Relaxed structures from a DFT study of B on Ge's site at the 90° Shockley partial in Ge (Fd-3m)

They can include metastable forms and reference structures, such as a clean host or a free molecule. Learned potentials proposed many of the starting structures, and made any amorphous part.

The defect in the dipole's cell (BGe575), relaxed in r2SCAN:
576
Lattice="19.6782 -19.7375 0.0104 21.9969 19.7375 -0.0297 0 0 16.0607" pbc="T T T"
Ge 20.5 -16.855 0.013
Ge 22.783 -16.018 0.013
Ge 15.728 -13.574 0.009
Ge 22.693 -13.558 0.008
Ge 18.046 -12.742 0.011
Ge 24.973 -12.691 0.006
Ge 11.008 -10.3 0.015
Ge 18.018 -10.272 0.008
Ge 24.951 -10.247 0.002
Ge 20.341 -9.451 0.006
Ge 20.375 -6.985 0.008
Ge 27.277 -6.989 -0.006
Ge 15.732 -6.158 0.002
Ge 22.7 -6.163 0.003
Ge 29.581 -6.184 0.005
Ge 8.613 -6.144 0.008
Ge 15.837 -3.687 0.003
Ge 22.814 -3.699 0.006
Ge 29.69 -3.742 -0.001
Ge 3.823 -2.877 0.02
Ge 18.211 -2.876 0.002
Ge 25.148 -2.88 -0.005
Ge 18.526 -0.422 0.01
Ge 1.122 0.413 0.028
Ge 20.862 0.418 -0.011
Ge 35.517 2.79 -0.012
Ge 7.674 2.922 -0.005
Ge 21.156 2.872 0.001
Ge 14.36 3.024 0.017
Ge 30.623 3.58 0.037
Ge 23.504 3.7 -0.001
Ge 37.815 3.694 -0.01
Ge 16.662 3.773 0.004
Ge 30.65 6.083 0.014
Ge 16.72 6.212 0.006
Ge 23.613 6.164 -0.001
Ge 32.998 6.931 -0.013
Ge 19.027 7.01 -0.001
Ge 25.955 6.972 0
Ge 25.984 9.443 -0.003
Ge 19.045 9.46 0
Ge 14.445 10.308 0.002
Ge 21.35 10.282 -0.007
Ge 28.318 10.258 0.008
Ge 21.309 12.742 -0.011
Ge 28.29 12.738 -0.005
Ge 14.396 12.752 0.003
Ge 16.705 13.515 -0.012
Ge 23.616 13.563 -0.012
Ge 23.513 16.026 -0.015
Ge 3.489 -0.412 0.08
Ge 7.95 0.452 0.072
Ge 13.928 0.646 0.276
Ge 32.482 -0.736 0.623
Ge 11.606 0.653 1.305
Ge 34.782 -0.654 1.707
Ge 11.044 3.007 1.841
Ge 12.198 -6.083 1.943
Ge 12.235 -3.577 1.876
Ge 24.348 0.404 1.935
Ge 8.717 7.072 1.938
Ge 17.038 -16.86 2.016
Ge 19.333 -16.019 2.021
Ge 19.23 -13.559 2.016
Ge 26.124 -13.523 1.998
Ge 14.501 -12.801 2.015
Ge 21.534 -12.732 2.013
Ge 14.5 -10.302 2.008
Ge 21.503 -10.272 2.01
Ge 28.379 -10.244 1.982
Ge 16.838 -9.465 2.018
Ge 30.692 -9.485 2
Ge 9.839 -9.44 2.024
Ge 23.808 -9.437 2.01
Ge 30.688 -7.067 2
Ge 16.876 -6.983 2.022
Ge 23.84 -6.983 2.01
Ge 9.844 -6.928 2.012
Ge 19.221 -6.168 2.017
Ge 26.152 -6.167 2
Ge 5.029 -3.689 2.033
Ge 19.333 -3.698 2.023
Ge 26.275 -3.714 1.992
Ge 35.219 -3.04 2.002
Ge 21.684 -2.875 2.01
Ge 28.6 -2.92 2.014
Ge 7.353 -2.827 2.043
Ge 14.681 -2.814 1.989
Ge 28.817 -0.458 1.952
Ge 21.975 -0.418 1.99
Ge 17.495 0.427 2.04
Ge 39.354 0.411 1.978
Ge 4.262 2.888 2.014
Ge 17.72 2.886 2.016
Ge 24.663 2.859 1.994
Ge 34.173 3.514 1.987
Ge 27.058 3.64 1.986
Ge 20.044 3.706 2.011
Ge 6.509 3.77 1.98
Ge 13.274 3.905 1.997
Ge 34.159 6.04 1.987
Ge 27.131 6.124 1.996
Ge 20.147 6.165 2.007
Ge 13.299 6.312 2.009
Ge 29.493 6.918 2.037
Ge 22.468 6.993 2.005
Ge 15.604 7.06 2.007
Ge 29.508 9.423 2.014
Ge 15.598 9.494 2.008
Ge 22.5 9.458 2.004
Ge 17.901 10.285 2.007
Ge 24.822 10.278 2.002
Ge 17.857 12.728 2.002
Ge 24.793 12.747 1.999
Ge 20.145 13.556 1.997
Ge 27.115 13.578 2.002
Ge 20.016 16.008 1.972
Ge 22.305 16.843 1.983
Ge 22.005 19.309 1.997
Ge 32.979 -6.275 2.092
Ge 32.942 -3.855 2.077
Ge 15.18 -0.381 2.087
Ge 4.666 0.435 2.087
Ge 31.722 2.724 2.095
Ge 7.081 -0.354 2.196
Ge 31.127 0.301 2.375
Ge 11.742 -0.354 3.608
Ge 35.747 0.339 3.811
Ge 11.129 -2.763 3.91
Ge 38.163 -0.443 3.93
Ge 27.676 0.373 3.931
Ge 9.888 3.857 3.863
Ge 9.872 6.281 3.923
Ge 20.507 -16.852 4.028
Ge 22.788 -16.012 4.03
Ge 15.723 -13.589 4.018
Ge 22.687 -13.558 4.022
Ge 18.043 -12.753 4.021
Ge 24.976 -12.728 4.016
Ge 11.006 -10.311 4.025
Ge 18.02 -10.284 4.02
Ge 24.939 -10.282 4.015
Ge 20.342 -9.459 4.018
Ge 27.233 -9.464 3.997
Ge 13.334 -9.433 4.007
Ge 20.38 -6.995 4.018
Ge 27.239 -7.036 4.008
Ge 13.351 -6.926 3.985
Ge 29.551 -6.308 4.008
Ge 22.701 -6.165 4.015
Ge 8.682 -6.058 4.03
Ge 15.714 -6.13 4.027
Ge 29.58 -3.903 4.022
Ge 36.322 -3.777 4.042
Ge 22.822 -3.706 4.009
Ge 15.793 -3.647 4.036
Ge 8.667 -3.535 4.024
Ge 3.789 -2.889 4.027
Ge 18.19 -2.861 4.032
Ge 25.151 -2.888 3.998
Ge 3.469 -0.423 4.034
Ge 25.362 -0.429 3.982
Ge 1.141 0.421 4.007
Ge 20.88 0.416 4.035
Ge 28.169 2.805 4.032
Ge 35.482 2.811 3.974
Ge 14.294 2.914 3.982
Ge 21.169 2.873 4.015
Ge 7.621 3.019 4.014
Ge 16.605 3.723 4.015
Ge 23.519 3.696 4.003
Ge 37.803 3.678 3.985
Ge 16.694 6.181 4.015
Ge 23.625 6.166 4.007
Ge 32.999 6.914 4.006
Ge 19.009 6.986 4.012
Ge 25.97 6.976 4.001
Ge 12.16 7.077 4.015
Ge 19.033 9.439 4.01
Ge 12.151 9.496 4.02
Ge 26.003 9.458 4.004
Ge 14.465 10.252 4.041
Ge 21.338 10.272 4.01
Ge 28.342 10.291 4.014
Ge 21.3 12.732 4.006
Ge 28.337 12.79 4.005
Ge 16.717 13.519 4.025
Ge 23.605 13.553 4.004
Ge 23.486 16.012 3.992
Ge 18.889 16.841 3.995
Ge 31.814 -3.017 4.146
Ge 18.506 -0.405 4.089
Ge 14.036 0.451 4.065
Ge 30.618 3.548 4.133
Ge 30.648 6.06 4.072
Ge 14.442 12.673 4.072
Ge 8.047 0.629 4.3
Ge 31.247 -0.668 4.698
Ge 10.358 0.642 5.342
Ge 28.93 -0.648 5.743
Ge 34.893 -0.459 5.945
Ge 39.342 0.404 5.936
Ge 10.922 2.984 5.872
Ge 17.01 -16.868 6.03
Ge 19.315 -16.032 6.034
Ge 19.219 -13.569 6.033
Ge 26.121 -13.509 6.039
Ge 14.549 -12.747 6.025
Ge 21.525 -12.743 6.031
Ge 14.526 -10.267 6.013
Ge 21.491 -10.283 6.03
Ge 28.385 -10.255 6.002
Ge 9.838 -9.45 6.035
Ge 23.796 -9.457 6.022
Ge 30.686 -9.458 6.038
Ge 16.859 -9.448 6.024
Ge 16.892 -6.977 6.022
Ge 23.821 -7.007 6.025
Ge 30.679 -7.036 6.046
Ge 9.844 -6.942 6.033
Ge 19.235 -6.166 6.024
Ge 26.128 -6.204 6.017
Ge 12.192 -6.092 6.009
Ge 26.196 -3.767 6.021
Ge 5.004 -3.71 6.028
Ge 19.357 -3.702 6.025
Ge 12.221 -3.587 5.985
Ge 28.5 -3.025 6.008
Ge 21.71 -2.875 6.023
Ge 35.167 -2.928 6.029
Ge 7.31 -2.823 6.019
Ge 21.997 -0.42 6.035
Ge 24.333 0.417 6.014
Ge 4.266 2.9 6.028
Ge 17.704 2.886 6.029
Ge 24.643 2.872 6.021
Ge 13.233 3.748 5.999
Ge 20.039 3.7 6.019
Ge 27.017 3.678 6.019
Ge 34.311 3.653 6.021
Ge 6.519 3.793 6.043
Ge 27.115 6.149 6.02
Ge 34.228 6.131 6.011
Ge 13.266 6.194 6.008
Ge 20.143 6.163 6.021
Ge 29.472 6.946 6.049
Ge 8.732 7.049 5.958
Ge 15.574 6.996 6.03
Ge 22.468 6.984 6.015
Ge 15.59 9.436 6.047
Ge 22.497 9.449 6.017
Ge 29.501 9.44 6.027
Ge 17.895 10.247 6.021
Ge 24.82 10.265 6.013
Ge 17.865 12.69 6.018
Ge 24.786 12.734 6.01
Ge 20.145 13.554 6.014
Ge 27.105 13.56 6.011
Ge 20.047 16.014 6.01
Ge 22.331 16.849 6.008
Ge 22.03 19.317 5.979
Ge 32.98 -6.264 6.089
Ge 32.947 -3.844 6.141
Ge 14.634 -2.812 6.068
Ge 6.8 -0.383 6.129
Ge 4.495 0.43 6.067
Ge 17.323 0.437 6.096
Ge 31.988 2.783 6.133
Ge 14.897 -0.342 6.204
Ge 32.612 0.37 6.426
Ge 10.228 -0.387 7.622
Ge 10.851 -2.802 7.916
Ge 27.966 0.334 7.853
Ge 36.036 0.373 7.921
Ge 9.89 3.845 7.912
Ge 20.498 -16.856 8.045
Ge 22.782 -16.019 8.044
Ge 15.731 -13.569 8.041
Ge 22.692 -13.558 8.039
Ge 18.049 -12.739 8.042
Ge 24.972 -12.692 8.037
Ge 11.008 -10.303 8.045
Ge 18.02 -10.269 8.039
Ge 24.948 -10.248 8.034
Ge 13.344 -9.457 8.023
Ge 20.343 -9.449 8.037
Ge 27.251 -9.43 8.01
Ge 13.377 -6.967 8
Ge 20.378 -6.984 8.038
Ge 27.275 -6.989 8.027
Ge 15.732 -6.158 8.031
Ge 22.704 -6.162 8.034
Ge 8.612 -6.145 8.038
Ge 36.309 -3.797 8.017
Ge 8.525 -3.668 8.027
Ge 15.838 -3.687 8.032
Ge 22.827 -3.698 8.041
Ge 18.213 -2.876 8.03
Ge 25.167 -2.881 8.038
Ge 18.527 -0.42 8.039
Ge 25.538 -0.434 7.96
Ge 38.338 -0.439 7.982
Ge 20.863 0.418 8.02
Ge 28.215 2.803 7.987
Ge 35.519 2.811 8.033
Ge 7.672 2.92 8.026
Ge 21.157 2.872 8.031
Ge 14.359 3.026 8.048
Ge 23.505 3.699 8.028
Ge 37.821 3.701 8.024
Ge 16.66 3.777 8.038
Ge 30.654 6.072 8.046
Ge 16.717 6.217 8.045
Ge 23.613 6.163 8.028
Ge 9.865 6.267 7.967
Ge 32.999 6.926 8.019
Ge 12.164 7.043 8.011
Ge 19.027 7.01 8.031
Ge 25.955 6.971 8.029
Ge 25.983 9.442 8.027
Ge 12.158 9.465 8.02
Ge 19.044 9.458 8.036
Ge 21.349 10.283 8.026
Ge 28.318 10.256 8.036
Ge 21.309 12.743 8.025
Ge 28.289 12.736 8.024
Ge 16.718 13.505 8.016
Ge 23.616 13.563 8.02
Ge 23.505 16.025 8.024
Ge 18.883 16.83 8.017
Ge 29.584 -6.191 8.054
Ge 29.622 -3.745 8.062
Ge 3.817 -2.879 8.054
Ge 3.487 -0.413 8.112
Ge 1.12 0.412 8.061
Ge 7.949 0.45 8.102
Ge 30.63 3.564 8.075
Ge 14.457 10.265 8.057
Ge 14.426 12.696 8.094
Ge 31.933 -3.001 8.219
Ge 13.927 0.647 8.306
Ge 32.489 -0.655 8.709
Ge 11.606 0.653 9.336
Ge 34.797 -0.648 9.75
Ge 12.235 -3.577 9.905
Ge 11.044 3.007 9.873
Ge 19.23 -13.558 10.047
Ge 26.125 -13.522 10.029
Ge 14.501 -12.8 10.047
Ge 21.534 -12.732 10.045
Ge 14.5 -10.301 10.039
Ge 21.504 -10.271 10.042
Ge 28.381 -10.242 10.015
Ge 16.838 -9.464 10.048
Ge 30.694 -9.482 10.036
Ge 23.809 -9.436 10.044
Ge 23.841 -6.982 10.042
Ge 9.844 -6.928 10.041
Ge 19.221 -6.168 10.046
Ge 26.153 -6.166 10.037
Ge 12.198 -6.083 9.972
Ge 21.684 -2.874 10.039
Ge 14.681 -2.814 10.017
Ge 28.829 -0.457 9.995
Ge 21.977 -0.418 10.021
Ge 24.352 0.403 9.968
Ge 39.355 0.413 10.02
Ge 4.263 2.889 10.044
Ge 17.72 2.887 10.047
Ge 24.664 2.859 10.024
Ge 34.171 3.516 10.035
Ge 27.059 3.64 10.019
Ge 20.044 3.706 10.041
Ge 6.509 3.771 10.011
Ge 13.273 3.905 10.029
Ge 34.158 6.041 10.023
Ge 27.131 6.123 10.026
Ge 20.147 6.165 10.039
Ge 13.299 6.312 10.045
Ge 22.468 6.993 10.035
Ge 8.718 7.073 9.97
Ge 29.508 9.423 10.042
Ge 22.5 9.458 10.035
Ge 17.9 10.286 10.042
Ge 24.822 10.278 10.032
Ge 17.855 12.73 10.045
Ge 24.793 12.747 10.031
Ge 20.143 13.557 10.034
Ge 27.115 13.578 10.032
Ge 20.013 16.009 10.042
Ge 22.303 16.843 10.031
Ge 22.005 19.309 10.033
Ge 17.038 -16.859 10.052
Ge 19.334 -16.018 10.054
Ge 9.839 -9.44 10.053
Ge 30.691 -7.063 10.051
Ge 16.876 -6.982 10.051
Ge 32.981 -6.266 10.146
Ge 5.029 -3.689 10.064
Ge 19.333 -3.698 10.05
Ge 26.278 -3.712 10.053
Ge 35.211 -3.039 10.052
Ge 28.605 -2.919 10.106
Ge 7.353 -2.827 10.073
Ge 15.18 -0.381 10.116
Ge 4.666 0.435 10.117
Ge 17.494 0.427 10.07
Ge 29.493 6.917 10.065
Ge 15.604 7.06 10.054
Ge 15.598 9.495 10.077
Ge 7.081 -0.354 10.227
Ge 31.716 2.727 10.153
Ge 32.937 -3.845 10.277
Ge 31.126 0.305 10.478
Ge 11.742 -0.354 11.638
Ge 11.131 -2.764 11.94
Ge 35.733 0.321 11.873
Ge 9.889 3.861 11.895
Ge 15.721 -13.591 12.049
Ge 24.978 -12.725 12.047
Ge 24.942 -10.28 12.047
Ge 20.341 -9.46 12.048
Ge 27.236 -9.46 12.031
Ge 13.334 -9.431 12.038
Ge 20.378 -6.995 12.048
Ge 27.242 -7.034 12.042
Ge 13.351 -6.925 12.015
Ge 22.698 -6.166 12.046
Ge 22.811 -3.706 12.043
Ge 25.135 -2.886 12.04
Ge 25.365 -0.428 12.016
Ge 38.153 -0.443 11.968
Ge 1.144 0.422 12.04
Ge 27.683 0.371 11.973
Ge 35.478 2.8 12.017
Ge 14.295 2.913 12.013
Ge 21.169 2.873 12.045
Ge 7.623 3.021 12.045
Ge 16.607 3.719 12.049
Ge 23.519 3.697 12.032
Ge 37.798 3.674 12.019
Ge 23.625 6.166 12.037
Ge 9.875 6.286 11.955
Ge 32.998 6.92 12.039
Ge 19.009 6.987 12.044
Ge 25.97 6.977 12.031
Ge 12.162 7.085 12.048
Ge 19.034 9.441 12.044
Ge 26.003 9.459 12.034
Ge 21.339 10.271 12.042
Ge 28.342 10.292 12.042
Ge 21.3 12.731 12.041
Ge 28.338 12.79 12.034
Ge 23.605 13.553 12.036
Ge 23.493 16.012 12.03
Ge 20.509 -16.851 12.06
Ge 22.79 -16.01 12.061
Ge 22.689 -13.557 12.053
Ge 18.041 -12.754 12.052
Ge 11.006 -10.307 12.056
Ge 18.019 -10.285 12.05
Ge 29.55 -6.3 12.058
Ge 8.683 -6.057 12.06
Ge 15.714 -6.13 12.056
Ge 29.651 -3.898 12.096
Ge 36.257 -3.765 12.13
Ge 15.792 -3.647 12.065
Ge 8.669 -3.534 12.053
Ge 3.794 -2.888 12.061
Ge 18.188 -2.861 12.06
Ge 3.472 -0.421 12.067
Ge 18.506 -0.406 12.117
Ge 14.036 0.45 12.095
Ge 20.88 0.416 12.063
Ge 28.169 2.806 12.067
Ge 30.644 6.075 12.106
Ge 16.697 6.175 12.053
Ge 12.155 9.505 12.057
Ge 14.453 10.302 12.095
Ge 16.7 13.532 12.055
Ge 18.841 16.839 12.053
Ge 30.61 3.571 12.173
Ge 14.409 12.736 12.168
Ge 8.049 0.631 12.33
Ge 31.93 -3.121 12.464
Ge 31.273 -0.732 12.779
Ge 10.36 0.643 13.372
Ge 28.935 -0.668 13.778
Ge 10.923 2.985 13.902
Ge 14.526 -10.265 14.043
Ge 28.409 -10.227 14.032
Ge 26.122 -6.207 14.048
Ge 12.192 -6.091 14.039
Ge 12.222 -3.587 14.015
Ge 28.493 -3.043 14.045
Ge 7.316 -2.822 14.05
Ge 34.839 -0.53 13.976
Ge 24.328 0.42 14.044
Ge 39.34 0.405 13.967
Ge 13.233 3.748 14.029
Ge 20.04 3.699 14.049
Ge 34.228 6.136 14.042
Ge 13.267 6.195 14.038
Ge 22.47 6.983 14.046
Ge 8.743 7.071 13.988
Ge 22.499 9.448 14.047
Ge 24.822 10.265 14.043
Ge 17.853 12.7 14.048
Ge 24.788 12.734 14.04
Ge 20.138 13.555 14.044
Ge 27.107 13.56 14.041
Ge 20.042 16.014 14.039
Ge 22.327 16.85 14.038
Ge 22.029 19.318 14.01
Ge 17.012 -16.869 14.06
Ge 19.315 -16.031 14.065
Ge 19.218 -13.569 14.063
Ge 26.131 -13.497 14.069
Ge 14.549 -12.745 14.056
Ge 21.524 -12.744 14.062
Ge 21.49 -10.284 14.06
Ge 23.794 -9.458 14.052
Ge 9.838 -9.446 14.066
Ge 16.858 -9.448 14.055
Ge 30.712 -9.407 14.069
Ge 16.891 -6.976 14.053
Ge 23.817 -7.009 14.055
Ge 30.744 -6.975 14.076
Ge 9.844 -6.94 14.064
Ge 19.233 -6.166 14.054
Ge 32.974 -5.952 14.127
Ge 26.189 -3.772 14.052
Ge 5.011 -3.71 14.058
Ge 19.348 -3.702 14.055
Ge 34.887 -3.04 14.069
Ge 21.698 -2.874 14.053
Ge 14.635 -2.813 14.098
Ge 21.993 -0.42 14.064
Ge 4.5 0.435 14.098
Ge 17.324 0.433 14.126
Ge 4.272 2.906 14.058
Ge 17.706 2.88 14.059
Ge 24.641 2.874 14.052
Ge 27.013 3.682 14.05
Ge 34.306 3.66 14.052
Ge 6.525 3.802 14.073
Ge 20.145 6.163 14.051
Ge 27.113 6.153 14.051
Ge 15.572 7.003 14.06
Ge 29.468 6.958 14.081
Ge 15.586 9.445 14.076
Ge 29.499 9.448 14.058
Ge 17.891 10.256 14.051
B 32.958 -3.841 14.17
Ge 6.803 -0.382 14.159
Ge 14.897 -0.344 14.234
Ge 31.982 2.801 14.162
Ge 32.601 0.398 14.464
Ge 10.229 -0.387 15.651
Ge 10.852 -2.801 15.947
Ge 27.96 0.333 15.872
Ge 36.016 0.343 15.924
Ge 9.891 3.848 15.942
Ge 27.253 -9.428 16.038
Ge 13.378 -6.966 16.031
Ge 36.254 -3.792 15.994
Ge 32.058 -3.104 15.968
Ge 25.532 -0.434 15.987
Ge 38.326 -0.442 16.006
Ge 28.213 2.803 16.015
Ge 9.867 6.271 15.996
Ge 12.165 7.049 16.038
Ge 12.16 9.471 16.043
Ge 18.842 16.827 16.02
Ge 13.344 -9.456 16.053
Ge 8.527 -3.667 16.058
